Relaxed surfaces of Ti5N4Zn2 (P-3m1)

Miller indices refer to the conventional cell with roughly a = 3.0 Å, c = 16.2 Å. A slab's termination, or an adsorbate's site, needn't be the most stable one. Unless it was free, the lattice is the bulk crystal's, which may come from another functional.

A (01-13) slab (20 N, 25 Ti and 10 Zn atoms), relaxed in r2SCAN:
55
Lattice="2.991 0 0 -1.4955 17.7428 0 0 0 26.0224" pbc="T T F"
Ti 0 10.946 7.47
N 1.495 12.275 7.549
Zn 1.495 8.697 7.794
Ti 0 13.703 8.012
N 1.495 15.185 8.115
N 0 0.325 8.545
Ti 0 16.612 8.497
Ti 1.495 1.748 8.941
N 0 3.282 8.969
Zn 0 6.992 9.198
Ti 1.495 4.575 9.321
Ti 1.495 11.927 9.677
Zn 0 9.641 9.957
N 0 13.329 9.999
Ti 1.495 14.778 10.262
N 0 16.277 10.458
Ti 0 0.019 10.703
N 1.495 1.461 10.933
Ti 0 2.953 11.148
N 1.495 4.434 11.354
Zn 1.495 8.146 11.51
Ti 0 5.811 11.648
Ti 0 13.065 12.033
Zn 1.495 10.735 12.182
N 1.495 14.423 12.343
Ti 0 15.924 12.563
N 1.495 17.408 12.789
Ti 1.495 1.134 13.011
N 0 2.604 13.233
Ti 1.495 4.088 13.459
N 0 5.588 13.679
Zn 0 9.277 13.84
Ti 1.495 6.947 13.989
Ti 1.495 14.201 14.375
Zn 0 11.866 14.512
N 0 15.578 14.668
Ti 1.495 17.059 14.874
N 1.495 0.807 15.089
Ti 0 2.25 15.319
N 1.495 3.735 15.564
Ti 0 5.234 15.76
N 1.495 6.683 16.024
Zn 1.495 10.37 16.065
Ti 0 8.085 16.345
Ti 0 15.437 16.701
Zn 1.495 13.02 16.824
Ti 1.495 0.521 17.082
N 1.495 16.729 17.054
N 0 1.944 17.477
Ti 1.495 3.399 17.525
N 0 4.826 17.907
Ti 1.495 6.309 18.01
Zn 0 11.315 18.228
N 0 7.736 18.474
Ti 1.495 9.066 18.553

A (0001) slab (4 N, 5 Ti and 2 Zn atoms), relaxed in r2SCAN:
11
Lattice="2.991 0 0 -1.4955 2.5903 0 0 0 28.6312" pbc="T T F"
Zn 0 1.727 7.4
Ti 1.495 0.863 9.516
N 0 0 10.619
Ti 0 1.727 11.862
N 1.495 0.863 13.107
Ti 0 0 14.316
N 0 1.727 15.524
Ti 1.495 0.863 16.769
N 0 0 18.012
Ti 0 1.727 19.116
Zn 1.495 0.863 21.231

A (01-17) slab (24 N, 30 Ti and 12 Zn atoms), relaxed in r2SCAN:
66
Lattice="2.991 0 0 -1.4955 24.1493 0 0 0 28.0113" pbc="T T F"
Zn 0 5.883 7.524
Ti 1.495 3.68 8.448
N 0 2.36 8.619
Zn 1.495 7.844 9.108
Ti 1.495 0.929 9.182
N 1.495 23.617 9.356
Ti 0 22.247 9.87
Ti 0 5.758 10.11
N 1.495 20.789 10.057
N 1.495 4.348 10.362
Ti 0 19.379 10.537
Zn 0 9.697 10.735
N 1.495 17.887 10.667
Ti 0 2.903 10.77
N 1.495 1.435 11.111
Ti 0 16.622 11.096
Ti 0 0.015 11.476
Ti 1.495 7.695 11.802
N 0 22.691 11.799
N 0 6.313 12.082
Zn 1.495 14.617 12.184
Ti 1.495 21.229 12.2
Ti 1.495 4.857 12.42
Zn 1.495 11.767 12.514
N 0 19.79 12.519
N 0 3.394 12.824
Ti 1.495 18.37 12.762
Ti 1.495 1.928 13.125
N 0 0.501 13.526
Ti 0 9.667 13.509
N 1.495 8.288 13.759
Zn 0 16.369 13.905
Ti 0 23.176 13.87
Ti 0 6.808 14.141
Zn 0 13.614 14.107
N 1.495 21.696 14.253
N 1.495 5.333 14.485
Ti 0 20.316 14.503
Ti 0 3.906 14.886
N 1.495 2.44 15.187
Ti 1.495 11.614 15.25
N 0 10.194 15.492
Zn 1.495 18.217 15.498
Ti 0 0.978 15.591
Ti 1.495 8.754 15.811
Zn 1.495 15.367 15.827
N 0 23.67 15.929
N 0 7.292 16.212
Ti 1.495 22.289 16.209
Ti 1.495 5.82 16.535
N 0 4.4 16.901
Ti 0 13.362 16.915
Ti 1.495 2.931 17.241
N 1.495 12.097 17.344
Zn 0 20.287 17.276
Ti 0 10.605 17.475
N 0 1.486 17.649
Ti 1.495 0.076 17.901
N 1.495 9.195 17.955
Ti 0 7.736 18.142
N 1.495 6.367 18.655
Ti 0 4.906 18.83
Zn 1.495 22.139 18.904
N 1.495 3.474 19.393
Ti 0 2.155 19.564
Zn 0 24.101 20.487

A (01-18) slab (28 N, 35 Ti and 14 Zn atoms), relaxed in r2SCAN:
77
Lattice="2.991 0 0 0 26.1501 0 0 0 29.9527" pbc="T T F"
Zn 0 5.563 7.534
Ti 1.495 3.433 8.604
N 0 2.134 8.866
Zn 1.495 7.629 8.974
Ti 1.495 0.746 9.526
N 0 25.455 9.8
Ti 0 5.622 10.123
Zn 0 9.599 10.449
Ti 1.495 24.127 10.405
N 1.495 4.241 10.463
N 0 22.688 10.691
Ti 0 2.824 10.983
Ti 1.495 21.319 11.259
N 1.495 1.383 11.417
N 0 19.837 11.483
Ti 1.495 7.683 11.677
Ti 0 26.145 11.879
N 0 6.32 12.032
Ti 1.495 18.607 11.985
Zn 1.495 11.719 12.059
N 1.495 24.701 12.305
Ti 1.495 4.896 12.494
Ti 0 23.27 12.798
N 0 3.46 12.988
Ti 0 9.758 13.203
Zn 0 16.674 13.178
N 1.495 21.858 13.212
Ti 1.495 2.014 13.392
Ti 0 20.459 13.544
N 1.495 8.406 13.594
Zn 0 13.878 13.668
N 0 0.619 13.889
Ti 0 6.966 14.047
Ti 1.495 25.325 14.346
N 1.495 5.521 14.538
Ti 1.495 11.847 14.797
Zn 1.495 18.537 14.795
N 0 23.878 14.825
Ti 0 4.105 14.976
N 0 10.483 15.127
Zn 1.495 15.824 15.158
Ti 1.495 22.513 15.156
N 1.495 2.689 15.415
Ti 1.495 9.035 15.607
Ti 0 1.244 15.906
N 0 7.592 16.064
Zn 0 20.482 16.285
Ti 0 13.902 16.409
N 1.495 25.955 16.358
Ti 1.495 6.197 16.56
N 1.495 12.503 16.741
Ti 0 24.602 16.75
Zn 0 17.687 16.775
N 0 4.75 16.965
Ti 0 11.091 17.155
Ti 1.495 3.314 17.459
N 1.495 9.66 17.648
N 0 1.891 17.921
Zn 1.495 22.641 17.894
Ti 1.495 15.754 17.968
Ti 0 8.216 18.073
Ti 1.495 0.527 18.276
N 1.495 6.827 18.536
N 0 14.524 18.47
Ti 1.495 13.041 18.693
Ti 0 5.386 18.97
N 0 11.673 19.262
N 1.495 3.97 19.49
Ti 1.495 10.233 19.548
Zn 0 24.762 19.504
Ti 0 2.588 19.83
N 0 8.906 20.153
Ti 1.495 7.464 20.426
Zn 1.495 0.581 20.979
N 0 6.076 21.087
Ti 1.495 4.778 21.349
Zn 0 2.648 22.419

A (01-16) slab (24 N, 30 Ti and 12 Zn atoms), relaxed in r2SCAN:
66
Lattice="2.991 0 0 0 22.2702 0 0 0 27.5141" pbc="T T F"
Zn 0 6.148 7.504
N 0 2.562 8.342
Ti 1.495 3.891 8.269
Ti 1.495 1.092 8.798
N 0 21.892 8.859
Zn 1.495 8.009 9.25
N 0 19.02 9.35
Ti 1.495 20.491 9.27
N 0 16.081 9.749
Ti 1.495 17.578 9.727
Ti 0 5.845 10.077
Ti 1.495 14.787 10.084
N 1.495 4.418 10.228
Ti 0 2.947 10.527
N 1.495 1.456 10.758
Zn 0 12.645 10.883
Ti 0 0.012 11.016
Zn 0 9.796 11.016
N 1.495 20.79 11.229
Ti 0 19.302 11.517
N 1.495 17.845 11.73
Ti 1.495 7.651 11.918
Ti 0 16.415 11.884
N 0 6.251 12.086
Ti 1.495 4.77 12.317
N 0 3.28 12.613
Ti 1.495 1.795 12.802
Zn 1.495 11.568 12.821
Zn 1.495 14.279 12.786
N 0 0.344 13.101
Ti 1.495 21.121 13.332
N 0 19.63 13.593
Ti 1.495 18.238 13.736
Ti 0 9.455 13.778
N 1.495 8.063 13.921
Ti 0 6.572 14.182
N 1.495 5.079 14.414
Ti 0 3.628 14.712
Zn 0 13.414 14.728
Zn 0 16.126 14.693
N 1.495 2.143 14.901
Ti 0 0.653 15.197
N 1.495 21.442 15.428
Ti 1.495 11.278 15.63
Ti 0 20.042 15.596
N 0 9.848 15.784
Ti 1.495 8.391 15.997
N 0 6.903 16.286
Ti 1.495 5.411 16.498
Zn 1.495 17.897 16.498
Zn 1.495 15.048 16.631
N 0 3.967 16.756
Ti 1.495 2.476 16.987
N 0 1.005 17.286
Ti 0 12.906 17.431
Ti 1.495 21.848 17.437
Ti 0 10.115 17.787
N 1.495 11.612 17.765
Ti 0 7.202 18.244
N 1.495 8.673 18.164
Zn 0 19.684 18.264
Ti 0 4.331 18.716
N 1.495 5.801 18.655
Ti 0 1.532 19.245
N 1.495 2.86 19.172
Zn 1.495 21.545 20.01

A (01-12) slab (20 N, 25 Ti and 10 Zn atoms), relaxed in r2SCAN with the first 23 atoms held:
55
Lattice="2.991 0 0 0 16.7708 0 0 0 28.3117" pbc="T T F"
Ti 1.495 0.8 11.768
N 0 2.22 12.215
Zn 1.495 10.413 12.277
Ti 0 12.742 12.428
Ti 1.495 3.672 12.651
N 1.495 14.057 12.909
N 0 5.115 13.09
Ti 0 15.5 13.348
Ti 1.495 6.429 13.571
Zn 0 8.759 13.722
N 1.495 0.181 13.785
Ti 0 1.6 14.231
N 1.495 3.02 14.678
Zn 0 11.213 14.741
Ti 1.495 13.542 14.892
Ti 0 4.472 15.114
N 0 14.857 15.373
N 1.495 5.915 15.554
Ti 1.495 16.3 15.812
Ti 0 7.229 16.034
N 0 0.981 16.248
Zn 1.495 9.559 16.186
Ti 1.495 2.4 16.695
Zn 1.495 9.076 7.648
Ti 0 11.315 7.634
N 1.495 12.634 7.869
Ti 0 13.977 8.523
N 1.495 15.426 8.834
Zn 0 7.45 9.079
Ti 0 0.006 9.419
N 1.495 1.43 9.681
Ti 1.495 12.013 9.926
Zn 0 9.798 10.075
Ti 0 2.765 10.286
N 0 13.333 10.447
N 1.495 4.244 10.569
Ti 1.495 14.715 10.909
Ti 0 5.51 11.029
Zn 1.495 7.922 11.317
N 0 16.157 11.316
N 0 3.821 17.145
Zn 1.495 12.063 17.171
Ti 0 14.442 17.376
Ti 1.495 5.269 17.55
N 1.495 15.675 17.917
N 0 6.666 18.015
Ti 0 0.409 18.171
Zn 0 10.325 18.445
Ti 1.495 8.024 18.543
N 1.495 1.763 18.777
Ti 0 3.195 19.039
N 1.495 4.55 19.616
Ti 0 6 19.926
N 1.495 7.341 20.603
Ti 0 8.617 20.778
